Relaxed crystal structures

Ti3SiC2 (P63/mmc), relaxed in r2SCAN:
{"group": "P6_3/mmc", "cell": {"a": 3.067, "c": 17.68}, "sites": [["Ti", "2a", 0, 0, 0], ["Ti", "4f", "1/3", "2/3", 0.1349], ["Si", "2b", 0, 0, 0.25], ["C", "4f", "1/3", "2/3", 0.5725]]}

ZrTiC2 (C2/m), no spin, relaxed in r2SCAN:
{"group": "C2/m", "cell": {"a": 10.629, "b": 3.212, "c": 5.553, "beta": 99.93}, "sites": [["Zr", "4i", 0.3749, 0, 0.1287], ["Ti", "4i", 0.1254, 0, 0.3782], ["C", "2a", 0, 0, 0], ["C", "4i", 0.2532, 0, 0.7339], ["C", "2d", 0, 0.5, 0.5]]}

Ti4CN (P21/c), relaxed in r2SCAN:
{"group": "P2_1/c", "cell": {"a": 5.85, "b": 4.971, "c": 5.851, "beta": 116.53}, "sites": [["Ti", "4e", 0.1537, 0.2013, 0.3551], ["Ti", "4e", 0.3562, 0.7019, 0.6529], ["C", "2a", 0, 0, 0], ["N", "2d", 0.5, 0, 0.5]]}

Ti4CN (Imma), relaxed in r2SCAN:
{"group": "Imma", "cell": {"a": 5.999, "b": 6.037, "c": 8.51}, "sites": [["Ti", "8h", 0, 0.0118, 0.2456], ["Ti", "8i", 0.2427, 0.25, 0.0056], ["C", "4a", 0, 0, 0], ["N", "4c", 0.25, 0.25, 0.25]]}

Ti4CN (Imma), relaxed in PBEsol:
{"group": "Imma", "cell": {"a": 5.957, "b": 5.984, "c": 8.449}, "sites": [["Ti", "8h", 0, 0.0116, 0.2458], ["Ti", "8i", 0.2435, 0.25, 0.0054], ["C", "4a", 0, 0, 0], ["N", "4c", 0.25, 0.25, 0.25]]}

TiVC2 (C2/m), no spin, relaxed in r2SCAN:
{"group": "C2/m", "cell": {"a": 9.917, "b": 2.994, "c": 5.183, "beta": 100.03}, "sites": [["Ti", "4i", 0.3736, 0, 0.1259], ["V", "4i", 0.1228, 0, 0.3757], ["C", "2a", 0, 0, 0], ["C", "4i", 0.2518, 0, 0.7411], ["C", "2d", 0, 0.5, 0.5]]}

Ti2In2C (P-3m1), no spin, relaxed in r2SCAN:
{"group": "P-3m1", "cell": {"a": 3.207, "c": 9.338}, "sites": [["C", "1a", 0, 0, 0], ["Ti", "2d", "1/3", "2/3", 0.1156], ["In", "2d", "1/3", "2/3", 0.6335]]}
